Relaxed structures from a DFT study of Al at the coincidence interface of Rh(111) with Ti-terminated TiN(111)

They can include metastable forms and reference structures, such as a clean host or a free molecule. Learned potentials proposed many of the starting structures, and made any amorphous part.

A periodic cell (AlN39Rh95Ti52), relaxed in r2SCAN with the first 42 atoms held:
187
Lattice="10.7495 0 0 -5.3747 9.3093 0 5.3747 -3.1031 22.6404" pbc="T T T"
N -0.007 6.211 18.443
N 8.236 -2.382 18.465
N 11.131 -1.672 18.489
N 14.062 -0.972 18.465
N 6.213 -0.243 18.474
N 9.096 0.505 18.489
N 11.999 1.18 18.489
N 4.157 1.887 18.52
N 7.029 2.67 18.52
N 9.928 3.368 18.465
N 2.043 4.051 18.474
N 4.915 4.766 18.52
N 7.847 5.515 18.474
Ti 10.742 0.004 19.644
Ti 12.8 -2.107 19.669
Ti 4.987 -1.451 19.657
Ti 7.885 -0.723 19.669
Ti 2.906 0.68 19.663
Ti 5.868 1.402 19.665
Ti 8.7 2.19 19.663
Ti 11.541 2.843 19.669
Ti 3.639 3.527 19.665
Ti 6.594 4.395 19.665
Ti 9.505 5.058 19.657
Ti 1.61 5.716 19.657
Ti 4.495 6.453 19.663
Rh 3.951 -0.752 21.787
Rh 6.628 -0.761 21.791
Rh 9.431 -0.79 21.755
Rh 12.085 -0.733 21.755
Rh 8.003 1.464 21.804
Rh 10.709 1.537 21.755
Rh 2.626 1.647 21.804
Rh 9.418 3.81 21.787
Rh 1.387 3.95 21.791
Rh 8.087 6.134 21.791
Rh -0.007 6.211 21.763
Rh 5.473 6.212 21.804
Rh 2.733 6.264 21.787
Rh 5.28 1.582 21.918
Rh 6.732 3.795 21.918
Rh 4.089 3.946 21.918
Rh -0.029 1.545 1.419
Rh 8.064 1.537 1.406
Rh 2.662 1.558 1.414
Rh 5.392 1.553 1.409
Rh -1.389 3.878 1.445
Rh 1.297 3.861 1.439
Rh 4.016 3.869 1.41
Rh 6.706 3.901 1.405
Rh 2.706 6.178 1.444
Rh 5.384 6.226 1.408
Rh -2.692 6.256 1.437
Rh 1.379 8.514 1.436
Rh 4.049 8.522 1.426
Rh -4.035 8.563 1.421
Rh -1.333 8.573 1.445
Rh -0.005 6.211 1.481
Rh 1.341 0.79 3.602
Rh 4.03 0.792 3.614
Rh 6.711 0.78 3.599
Rh 9.398 0.769 3.611
Rh -0.021 3.097 3.62
Rh 2.681 3.104 3.612
Rh 5.371 3.105 3.606
Rh 8.044 3.1 3.614
Rh -1.359 5.437 3.626
Rh 1.344 5.424 3.627
Rh 4.039 5.415 3.6
Rh 6.712 5.438 3.613
Rh -2.692 7.778 3.621
Rh 0.006 7.768 3.628
Rh 2.701 7.751 3.619
Rh 5.376 7.761 3.616
Rh 2.681 0.006 5.803
Rh 5.392 0.011 5.799
Rh 8.077 0.003 5.804
Rh 10.736 0 5.816
Rh 1.335 2.308 5.802
Rh 4.029 2.32 5.809
Rh 6.715 2.332 5.798
Rh 9.398 2.328 5.805
Rh -0.009 4.648 5.794
Rh 2.687 4.64 5.795
Rh 5.357 4.658 5.802
Rh 8.04 4.665 5.801
Rh -1.35 6.999 5.795
Rh 1.357 6.983 5.796
Rh 4.029 6.989 5.817
Rh 6.699 6.996 5.807
Rh 0.003 6.207 7.939
Rh 4.072 -0.752 7.981
Rh 6.772 -0.772 7.973
Al 9.421 -0.786 8.04
Rh 12.096 -0.764 8.013
Rh 2.697 1.541 8.006
Rh 5.401 1.56 7.995
Rh 8.052 1.578 8.006
Rh 10.725 1.553 8.008
Rh 1.329 3.841 7.973
Rh 4.026 3.857 7.995
Rh 6.695 3.891 7.997
Rh 9.366 3.899 7.978
Rh 2.682 6.154 7.979
Rh 5.36 6.192 8.009
Rh 8.034 6.241 7.972
Rh 1.281 5.361 10.15
Rh -1.359 5.509 10.128
Rh 0.091 7.722 10.146
Rh 6.795 0.747 10.268
Rh 9.396 0.742 10.294
Rh 1.298 0.784 10.302
Rh 4.115 0.757 10.261
Rh 2.634 3.044 10.261
Rh -0.107 3.1 10.255
Rh 5.376 3.102 10.287
Rh 8.031 3.175 10.269
Rh 3.991 5.372 10.267
Rh 6.711 5.5 10.271
Rh 2.739 7.66 10.262
Rh -2.631 7.841 10.253
Rh 5.427 7.766 10.322
Ti 4.866 -1.389 12.391
Ti 7.83 -0.663 12.398
Ti 10.739 0.002 12.416
Ti 2.849 0.735 12.382
Ti 5.749 1.462 12.397
Ti 8.688 2.116 12.388
Ti 0.863 2.869 12.394
Ti 3.749 3.605 12.396
Ti 6.604 4.263 12.4
Ti 9.511 4.93 12.391
Ti 1.711 5.796 12.399
Ti 4.556 6.473 12.4
Ti 7.404 7.133 12.398
N 0.441 4.554 13.537
N -1.673 6.652 13.535
N 1.201 7.436 13.539
N 9.483 -1.169 13.572
N 12.387 -0.493 13.568
N 4.521 0.256 13.581
N 7.422 0.984 13.592
N 10.354 1.683 13.567
N 2.498 2.394 13.59
N 5.366 3.109 13.611
N 8.261 3.804 13.581
N 3.312 5.268 13.584
N 6.178 5.952 13.591
Ti -0.013 6.214 14.743
Ti 11.143 -1.672 14.792
Ti 3.288 -0.958 14.772
Ti 6.185 -0.225 14.772
Ti 9.088 0.498 14.791
Ti 11.993 1.193 14.79
Ti 4.132 1.91 14.783
Ti 7.022 2.641 14.784
Ti 9.928 3.346 14.773
Ti 2.068 4.068 14.77
Ti 4.944 4.776 14.786
Ti 7.841 5.486 14.772
Ti 2.88 6.943 14.776
N 12.802 -2.152 16.023
N 4.95 -1.429 16.014
N 7.842 -0.699 16.024
N 10.742 0.006 16.029
N 2.891 0.712 16.033
N 5.782 1.441 16.044
N 8.681 2.164 16.033
N 11.58 2.869 16.023
N 3.713 3.582 16.044
N 6.603 4.303 16.044
N 9.504 5.018 16.013
N 1.643 5.738 16.013
N 4.528 6.451 16.034
Ti 6.601 -1.899 17.273
Ti 9.491 -1.18 17.267
Ti 12.395 -0.486 17.267
Ti 4.546 0.236 17.285
Ti 7.444 0.97 17.284
Ti 10.34 1.683 17.267
Ti 2.476 2.379 17.283
Ti 5.368 3.108 17.314
Ti 8.265 3.835 17.285
Ti 0.414 4.543 17.272
Ti 3.29 5.254 17.287
Ti 6.182 5.975 17.284
Ti 9.085 6.68 17.271

A periodic cell (AlN39Rh95Ti52), relaxed in r2SCAN with the first 42 atoms held:
187
Lattice="10.7495 0 0 -5.3747 9.3093 0 5.3747 -3.1031 22.6404" pbc="T T T"
N -0.007 6.211 18.443
N 8.236 -2.382 18.465
N 11.131 -1.672 18.489
N 14.062 -0.972 18.465
N 6.213 -0.243 18.474
N 9.096 0.505 18.489
N 11.999 1.18 18.489
N 4.157 1.887 18.52
N 7.029 2.67 18.52
N 9.928 3.368 18.465
N 2.043 4.051 18.474
N 4.915 4.766 18.52
N 7.847 5.515 18.474
Ti 10.742 0.004 19.644
Ti 12.8 -2.107 19.669
Ti 4.987 -1.451 19.657
Ti 7.885 -0.723 19.669
Ti 2.906 0.68 19.663
Ti 5.868 1.402 19.665
Ti 8.7 2.19 19.663
Ti 11.541 2.843 19.669
Ti 3.639 3.527 19.665
Ti 6.594 4.395 19.665
Ti 9.505 5.058 19.657
Ti 1.61 5.716 19.657
Ti 4.495 6.453 19.663
Rh 3.951 -0.752 21.787
Rh 6.628 -0.761 21.791
Rh 9.431 -0.79 21.755
Rh 12.085 -0.733 21.755
Rh 8.003 1.464 21.804
Rh 10.709 1.537 21.755
Rh 2.626 1.647 21.804
Rh 9.418 3.81 21.787
Rh 1.387 3.95 21.791
Rh 8.087 6.134 21.791
Rh -0.007 6.211 21.763
Rh 5.473 6.212 21.804
Rh 2.733 6.264 21.787
Rh 5.28 1.582 21.918
Rh 6.732 3.795 21.918
Rh 4.089 3.946 21.918
Rh -0.029 1.549 1.425
Rh 8.06 1.539 1.409
Rh 2.663 1.564 1.41
Rh 5.387 1.558 1.406
Rh -1.394 3.88 1.443
Rh 1.299 3.863 1.438
Rh 4.015 3.869 1.407
Rh 6.703 3.901 1.406
Rh 2.707 6.177 1.445
Rh 5.383 6.225 1.41
Rh -2.693 6.256 1.436
Rh 1.376 8.517 1.437
Rh 4.045 8.522 1.425
Rh -4.032 8.564 1.426
Rh -1.332 8.58 1.443
Rh -0.005 6.212 1.484
Rh 1.333 0.791 3.614
Rh 4.029 0.795 3.616
Rh 6.714 0.779 3.613
Rh 9.395 0.775 3.614
Rh -0.025 3.095 3.607
Rh 2.678 3.11 3.615
Rh 5.368 3.11 3.607
Rh 8.043 3.106 3.618
Rh -1.358 5.441 3.626
Rh 1.338 5.428 3.627
Rh 4.035 5.428 3.617
Rh 6.714 5.442 3.614
Rh -2.697 7.788 3.607
Rh 0.002 7.769 3.626
Rh 2.704 7.756 3.608
Rh 5.378 7.765 3.614
Rh 2.682 0.003 5.805
Rh 5.384 0.013 5.8
Rh 8.071 0.008 5.802
Rh 10.743 0.008 5.816
Rh 1.329 2.322 5.803
Rh 4.026 2.325 5.81
Rh 6.718 2.341 5.81
Rh 9.402 2.34 5.806
Rh 2.677 4.646 5.8
Rh -0.011 4.661 5.803
Rh 5.36 4.664 5.809
Rh 8.043 4.674 5.8
Rh -1.35 6.995 5.801
Rh 1.341 6.987 5.803
Rh 4.02 6.99 5.806
Rh 6.704 7.002 5.802
Al -0.006 6.215 7.915
Rh 9.404 -0.787 8.012
Rh 12.101 -0.754 8.013
Rh 4.062 -0.746 7.974
Rh 6.755 -0.747 7.968
Rh 2.702 1.551 8.013
Rh 5.395 1.568 8.001
Rh 8.054 1.582 8.013
Rh 10.724 1.565 8.013
Rh 1.335 3.84 7.969
Rh 4.02 3.861 8.001
Rh 6.693 3.905 8
Rh 9.363 3.909 7.974
Rh 2.683 6.17 7.973
Rh 5.352 6.2 8.013
Rh 8.018 6.242 7.969
Rh 1.264 5.398 10.115
Rh -1.346 5.531 10.12
Rh 0.073 7.725 10.118
Rh 1.309 0.804 10.297
Rh 4.108 0.773 10.274
Rh 6.783 0.768 10.282
Rh 9.401 0.751 10.298
Rh -0.101 3.126 10.256
Rh 2.634 3.062 10.282
Rh 5.371 3.111 10.291
Rh 8.027 3.19 10.273
Rh 3.978 5.374 10.272
Rh 6.696 5.507 10.284
Rh 2.722 7.676 10.255
Rh -2.634 7.846 10.257
Rh 5.4 7.784 10.298
Ti 4.87 -1.388 12.385
Ti 7.83 -0.673 12.398
Ti 10.74 0.002 12.413
Ti 2.851 0.731 12.39
Ti 5.75 1.461 12.407
Ti 8.681 2.115 12.39
Ti 0.86 2.861 12.399
Ti 3.75 3.6 12.405
Ti 6.603 4.262 12.407
Ti 9.505 4.923 12.385
Ti 1.722 5.783 12.386
Ti 4.568 6.472 12.393
Ti 7.408 7.132 12.399
N 0.438 4.55 13.532
N -1.67 6.652 13.533
N 1.206 7.426 13.532
N 9.485 -1.173 13.568
N 12.388 -0.495 13.569
N 4.523 0.252 13.585
N 7.421 0.98 13.596
N 10.351 1.679 13.569
N 2.498 2.39 13.595
N 5.367 3.106 13.621
N 8.261 3.803 13.586
N 3.315 5.265 13.585
N 6.181 5.95 13.596
Ti -0.01 6.21 14.734
Ti 11.143 -1.673 14.792
Ti 3.29 -0.962 14.773
Ti 6.187 -0.23 14.773
Ti 9.089 0.495 14.792
Ti 11.992 1.189 14.792
Ti 4.132 1.907 14.788
Ti 7.023 2.638 14.789
Ti 9.926 3.344 14.773
Ti 2.067 4.065 14.772
Ti 4.944 4.775 14.788
Ti 7.845 5.485 14.774
Ti 2.881 6.939 14.773
N 12.802 -2.153 16.024
N 4.951 -1.432 16.012
N 7.843 -0.702 16.024
N 10.741 0.004 16.029
N 2.891 0.709 16.034
N 5.783 1.438 16.046
N 8.682 2.162 16.035
N 11.579 2.868 16.024
N 3.713 3.581 16.046
N 6.604 4.302 16.046
N 9.506 5.017 16.012
N 1.643 5.736 16.011
N 4.528 6.45 16.034
Ti 6.601 -1.899 17.272
Ti 9.491 -1.181 17.266
Ti 12.395 -0.487 17.267
Ti 4.547 0.236 17.286
Ti 7.444 0.969 17.285
Ti 10.34 1.682 17.267
Ti 2.476 2.378 17.284
Ti 5.368 3.108 17.316
Ti 8.264 3.834 17.286
Ti 0.415 4.543 17.272
Ti 3.291 5.253 17.287
Ti 6.182 5.975 17.284
Ti 9.087 6.679 17.272

A periodic cell (AlN39Rh95Ti52), relaxed in r2SCAN with the first 42 atoms held:
187
Lattice="10.7495 0 0 -5.3747 9.3093 0 5.3747 -3.1031 22.6404" pbc="T T T"
N -0.007 6.211 18.443
N 8.236 -2.382 18.465
N 11.131 -1.672 18.489
N 14.062 -0.972 18.465
N 6.213 -0.243 18.474
N 9.096 0.505 18.489
N 11.999 1.18 18.489
N 4.157 1.887 18.52
N 7.029 2.67 18.52
N 9.928 3.368 18.465
N 2.043 4.051 18.474
N 4.915 4.766 18.52
N 7.847 5.515 18.474
Ti 10.742 0.004 19.644
Ti 12.8 -2.107 19.669
Ti 4.987 -1.451 19.657
Ti 7.885 -0.723 19.669
Ti 2.906 0.68 19.663
Ti 5.868 1.402 19.665
Ti 8.7 2.19 19.663
Ti 11.541 2.843 19.669
Ti 3.639 3.527 19.665
Ti 6.594 4.395 19.665
Ti 9.505 5.058 19.657
Ti 1.61 5.716 19.657
Ti 4.495 6.453 19.663
Rh 3.951 -0.752 21.787
Rh 6.628 -0.761 21.791
Rh 9.431 -0.79 21.755
Rh 12.085 -0.733 21.755
Rh 8.003 1.464 21.804
Rh 10.709 1.537 21.755
Rh 2.626 1.647 21.804
Rh 9.418 3.81 21.787
Rh 1.387 3.95 21.791
Rh 8.087 6.134 21.791
Rh -0.007 6.211 21.763
Rh 5.473 6.212 21.804
Rh 2.733 6.264 21.787
Rh 5.28 1.582 21.918
Rh 6.732 3.795 21.918
Rh 4.089 3.946 21.918
Rh -0.032 1.549 1.419
Rh 8.061 1.542 1.405
Rh 2.659 1.566 1.408
Rh 5.386 1.56 1.405
Rh -1.393 3.881 1.446
Rh 1.295 3.866 1.437
Rh 4.013 3.872 1.405
Rh 6.701 3.905 1.404
Rh 2.704 6.182 1.445
Rh 5.381 6.23 1.409
Rh -2.695 6.26 1.436
Rh 1.377 8.519 1.437
Rh 4.045 8.528 1.421
Rh -4.038 8.569 1.421
Rh -1.336 8.58 1.442
Rh -0.007 6.215 1.479
Rh 1.331 0.793 3.607
Rh 4.026 0.801 3.61
Rh 6.712 0.785 3.605
Rh 9.392 0.78 3.61
Rh -0.027 3.108 3.615
Rh 2.676 3.114 3.608
Rh 5.361 3.115 3.603
Rh 8.037 3.114 3.607
Rh -1.365 5.447 3.622
Rh 1.338 5.432 3.625
Rh 4.031 5.432 3.614
Rh 6.704 5.448 3.61
Rh -2.697 7.788 3.612
Rh 0 7.778 3.619
Rh 2.693 7.758 3.618
Rh 5.372 7.77 3.613
Rh 2.679 0.017 5.797
Rh 5.381 0.022 5.791
Rh 8.067 0.021 5.8
Rh 10.738 0.016 5.811
Rh 1.314 2.335 5.782
Rh 4.022 2.331 5.802
Rh 9.388 2.347 5.803
Rh 6.72 2.353 5.782
Rh 2.673 4.648 5.8
Rh -0.022 4.661 5.792
Rh 5.354 4.666 5.805
Rh 8.035 4.677 5.796
Rh -1.359 6.993 5.77
Rh 1.343 6.993 5.791
Rh 4.021 6.992 5.806
Rh 6.697 7.008 5.805
Rh 4.059 -0.766 7.945
Rh -0.017 6.22 7.936
Rh 6.748 -0.754 7.965
Rh 9.402 -0.774 8.014
Rh 12.09 -0.743 8.015
Rh 2.67 1.565 7.987
Rh 5.397 1.577 7.985
Rh 8.041 1.593 8.007
Rh 10.713 1.571 8.007
Rh 1.312 3.857 7.973
Rh 4.015 3.861 7.997
Rh 6.684 3.91 7.992
Rh 9.35 3.925 7.988
Rh 2.673 6.173 7.982
Rh 5.349 6.206 8.011
Rh 8.024 6.258 7.972
Al 4.114 0.821 9.996
Rh 1.265 5.389 10.147
Rh 0.093 7.766 10.142
Rh -1.381 5.581 10.16
Rh 2.736 7.689 10.25
Rh 2.754 -1.354 10.274
Rh 1.273 0.83 10.296
Rh 6.777 0.768 10.273
Rh 9.399 0.761 10.312
Rh 2.633 3.047 10.28
Rh -0.119 3.128 10.253
Rh 5.355 3.119 10.298
Rh 8.012 3.206 10.273
Rh 3.964 5.375 10.266
Rh 6.683 5.527 10.278
Rh 5.409 7.803 10.306
Ti 4.871 -1.42 12.394
Ti 7.832 -0.68 12.401
Ti 10.732 -0.004 12.421
Ti 2.815 0.722 12.429
Ti 5.776 1.464 12.412
Ti 8.688 2.118 12.39
Ti 0.859 2.861 12.396
Ti 3.755 3.599 12.406
Ti 6.612 4.262 12.411
Ti 9.516 4.919 12.391
Ti 1.724 5.781 12.399
Ti 4.572 6.469 12.39
Ti 7.412 7.121 12.401
N 4.524 0.248 13.548
N 0.446 4.548 13.542
N -1.67 6.642 13.546
N 1.208 7.421 13.543
N 9.484 -1.177 13.573
N 12.385 -0.497 13.572
N 7.425 0.979 13.598
N 10.35 1.679 13.573
N 2.498 2.391 13.595
N 5.371 3.106 13.619
N 8.265 3.801 13.59
N 3.32 5.263 13.59
N 6.184 5.95 13.598
Ti -0.007 6.205 14.748
Ti 11.147 -1.669 14.792
Ti 3.296 -0.958 14.77
Ti 6.174 -0.227 14.758
Ti 9.089 0.494 14.796
Ti 11.991 1.189 14.795
Ti 4.136 1.901 14.784
Ti 7.027 2.638 14.792
Ti 9.927 3.342 14.778
Ti 2.071 4.055 14.773
Ti 4.949 4.775 14.789
Ti 7.846 5.483 14.778
Ti 2.887 6.938 14.78
N 12.804 -2.152 16.025
N 4.952 -1.433 16.013
N 7.84 -0.702 16.022
N 10.74 0.003 16.033
N 2.893 0.708 16.033
N 5.783 1.437 16.044
N 8.682 2.161 16.037
N 11.581 2.867 16.028
N 3.716 3.578 16.045
N 6.605 4.301 16.047
N 9.506 5.015 16.016
N 1.646 5.734 16.014
N 4.53 6.449 16.035
Ti 6.603 -1.898 17.273
Ti 9.492 -1.183 17.27
Ti 12.396 -0.488 17.268
Ti 4.548 0.234 17.287
Ti 7.444 0.968 17.283
Ti 10.34 1.681 17.267
Ti 2.478 2.376 17.285
Ti 5.368 3.107 17.315
Ti 8.265 3.834 17.287
Ti 0.415 4.542 17.274
Ti 3.289 5.252 17.287
Ti 6.18 5.974 17.286
Ti 9.087 6.678 17.273

A periodic cell (N39Rh96Ti52), relaxed in r2SCAN with the first 42 atoms held:
187
Lattice="10.7495 0 0 -5.3747 9.3093 0 5.3747 -3.1031 22.6404" pbc="T T T"
N -0.007 6.211 18.443
N 8.236 -2.382 18.465
N 11.131 -1.672 18.489
N 14.062 -0.972 18.465
N 6.213 -0.243 18.474
N 9.096 0.505 18.489
N 11.999 1.18 18.489
N 4.157 1.887 18.52
N 7.029 2.67 18.52
N 9.928 3.368 18.465
N 2.043 4.051 18.474
N 4.915 4.766 18.52
N 7.847 5.515 18.474
Ti 10.742 0.004 19.644
Ti 12.8 -2.107 19.669
Ti 4.987 -1.451 19.657
Ti 7.885 -0.723 19.669
Ti 2.906 0.68 19.663
Ti 5.868 1.402 19.665
Ti 8.7 2.19 19.663
Ti 11.541 2.843 19.669
Ti 3.639 3.527 19.665
Ti 6.594 4.395 19.665
Ti 9.505 5.058 19.657
Ti 1.61 5.716 19.657
Ti 4.495 6.453 19.663
Rh 3.951 -0.752 21.787
Rh 6.628 -0.761 21.791
Rh 9.431 -0.79 21.755
Rh 12.085 -0.733 21.755
Rh 8.003 1.464 21.804
Rh 10.709 1.537 21.755
Rh 2.626 1.647 21.804
Rh 9.418 3.81 21.787
Rh 1.387 3.95 21.791
Rh 8.087 6.134 21.791
Rh -0.007 6.211 21.763
Rh 5.473 6.212 21.804
Rh 2.733 6.264 21.787
Rh 5.28 1.582 21.918
Rh 6.732 3.795 21.918
Rh 4.089 3.946 21.918
Rh -0.029 1.545 1.422
Rh 8.062 1.538 1.409
Rh 2.662 1.562 1.41
Rh 5.388 1.557 1.406
Rh -1.39 3.879 1.445
Rh 1.298 3.862 1.439
Rh 4.015 3.868 1.406
Rh 6.704 3.901 1.406
Rh 2.706 6.179 1.446
Rh 5.382 6.227 1.41
Rh -2.693 6.257 1.438
Rh 1.378 8.516 1.439
Rh 4.048 8.524 1.423
Rh -4.035 8.566 1.423
Rh -1.333 8.577 1.445
Rh -0.006 6.212 1.481
Rh 1.334 0.789 3.613
Rh 4.03 0.796 3.613
Rh 6.716 0.78 3.611
Rh 9.396 0.775 3.613
Rh -0.022 3.102 3.618
Rh 2.679 3.107 3.612
Rh 5.369 3.109 3.606
Rh 8.041 3.105 3.614
Rh -1.361 5.44 3.625
Rh 1.341 5.425 3.626
Rh 4.036 5.426 3.614
Rh 6.711 5.441 3.611
Rh -2.691 7.782 3.619
Rh 0.003 7.772 3.625
Rh 2.696 7.753 3.619
Rh 5.377 7.764 3.614
Rh 2.683 0.009 5.805
Rh 5.385 0.014 5.799
Rh 8.071 0.011 5.803
Rh 10.743 0.007 5.811
Rh 1.333 2.32 5.804
Rh 4.028 2.326 5.804
Rh 6.716 2.341 5.804
Rh 9.396 2.336 5.806
Rh 2.679 4.643 5.798
Rh -0.015 4.654 5.792
Rh 5.36 4.66 5.804
Rh 8.041 4.672 5.798
Rh -1.353 7 5.792
Rh 1.349 6.985 5.792
Rh 4.027 6.984 5.806
Rh 6.702 6.999 5.803
Rh -0.006 6.213 7.937
Rh 6.753 -0.763 7.972
Rh 9.409 -0.785 8.011
Rh 12.097 -0.753 8.011
Rh 4.064 -0.746 7.978
Rh 2.7 1.554 8.007
Rh 5.392 1.57 7.995
Rh 8.05 1.578 8.008
Rh 10.724 1.559 8.011
Rh 1.321 3.848 7.972
Rh 4.023 3.859 7.994
Rh 6.69 3.901 7.995
Rh 9.36 3.909 7.979
Rh 2.682 6.168 7.979
Rh 5.356 6.198 8.007
Rh 8.032 6.246 7.972
Rh 1.276 5.378 10.139
Rh -1.367 5.528 10.144
Rh 0.081 7.741 10.141
Rh 9.401 0.747 10.302
Rh 1.306 0.803 10.302
Rh 4.108 0.772 10.267
Rh 6.786 0.765 10.269
Rh -0.109 3.111 10.253
Rh 2.63 3.058 10.269
Rh 5.37 3.11 10.296
Rh 8.026 3.188 10.267
Rh 3.978 5.373 10.266
Rh 6.695 5.51 10.27
Rh 2.736 7.676 10.252
Rh 5.402 7.785 10.302
Rh -2.642 7.856 10.254
Ti 4.867 -1.394 12.393
Ti 7.827 -0.671 12.394
Ti 10.74 0.002 12.414
Ti 2.85 0.731 12.388
Ti 5.748 1.46 12.402
Ti 8.682 2.115 12.387
Ti 0.863 2.865 12.395
Ti 3.75 3.602 12.401
Ti 6.605 4.261 12.402
Ti 9.513 4.924 12.393
Ti 1.719 5.791 12.394
Ti 4.568 6.474 12.39
Ti 7.409 7.129 12.395
N 0.444 4.552 13.537
N -1.671 6.649 13.538
N 1.203 7.431 13.538
N 9.484 -1.172 13.567
N 12.388 -0.496 13.567
N 4.521 0.251 13.583
N 7.421 0.98 13.592
N 10.352 1.681 13.567
N 2.498 2.391 13.592
N 5.367 3.107 13.614
N 8.262 3.802 13.584
N 3.316 5.267 13.583
N 6.181 5.95 13.592
Ti -0.009 6.21 14.743
Ti 11.144 -1.673 14.79
Ti 3.289 -0.96 14.774
Ti 6.187 -0.227 14.772
Ti 9.088 0.496 14.79
Ti 11.993 1.19 14.791
Ti 4.132 1.908 14.785
Ti 7.023 2.639 14.786
Ti 9.927 3.343 14.774
Ti 2.069 4.065 14.771
Ti 4.944 4.775 14.785
Ti 7.844 5.484 14.773
Ti 2.883 6.941 14.774
N 12.802 -2.153 16.024
N 4.951 -1.431 16.013
N 7.843 -0.701 16.024
N 10.742 0.004 16.029
N 2.891 0.71 16.034
N 5.783 1.439 16.045
N 8.681 2.162 16.034
N 11.58 2.868 16.024
N 3.714 3.581 16.045
N 6.604 4.302 16.045
N 9.505 5.016 16.013
N 1.645 5.737 16.013
N 4.529 6.45 16.034
Ti 6.601 -1.899 17.273
Ti 9.491 -1.181 17.266
Ti 12.395 -0.487 17.267
Ti 4.547 0.236 17.286
Ti 7.445 0.97 17.284
Ti 10.34 1.682 17.267
Ti 2.476 2.378 17.284
Ti 5.368 3.108 17.315
Ti 8.265 3.834 17.285
Ti 0.415 4.542 17.273
Ti 3.29 5.253 17.287
Ti 6.181 5.975 17.283
Ti 9.086 6.679 17.272
